Relaxed structures: Fm-3m Au(100) on P-6m2 NbN(10-10)

1 cell of Au(100) on 1 of NbN(10-10), with [01-1] along [0001]; the film is strained by +1.4% and −1.2% in the plane and −0.3% along its normal. The learned potential PET-MAD placed the film on the substrate, for up to three pairs of terminations. DFT then relaxed up to 6 Å on each side of the interface, with the rest of the substrate held and the rest of the film rigid, and the same atoms of each slab alone.

The interface (Au6N5Nb5), relaxed in r2SCAN+rVV10:
16
Lattice="2.8728 0 0 0 2.9481 0 0 0 38.4" pbc="T T F"
Nb 2.872 2.946 7.551
N 1.434 1.471 8.393
Nb 2.872 1.473 10.078
N 1.434 2.947 10.938
Nb 0 0 12.642
N 1.436 1.474 13.493
Nb 0 1.475 15.196
N 1.437 0.001 16.045
Nb 0 2.947 17.76
N 1.437 1.475 18.383
Au 1.444 1.501 20.607
Au 0.003 0.025 22.64
Au 1.437 1.502 24.699
Au 2.871 0.029 26.746
Au 1.431 1.496 28.808
Au 2.87 0.024 30.841

The strained slab of Fm-3m Au(100) alone (Au6), relaxed in r2SCAN+rVV10:
6
Lattice="2.8728 0 0 0 2.9481 0 0 0 24" pbc="T T F"
Au 1.435 1.504 6.958
Au 2.869 0.031 8.95
Au 1.432 1.508 10.979
Au 2.869 0.035 13.026
Au 1.429 1.502 15.088
Au 2.867 0.029 17.121
